Relaxed crystal structures

LiAlGeSe4 (I-4), relaxed in r2SCAN+rVV10:
{"group": "I-4", "cell": {"a": 5.747, "c": 10.293}, "sites": [["Li", "2a", 0, 0, 0], ["Al", "2c", 0, 0.5, 0.25], ["Ge", "2b", 0, 0, 0.5], ["Se", "8g", 0.2291, 0.242, 0.6353]]}
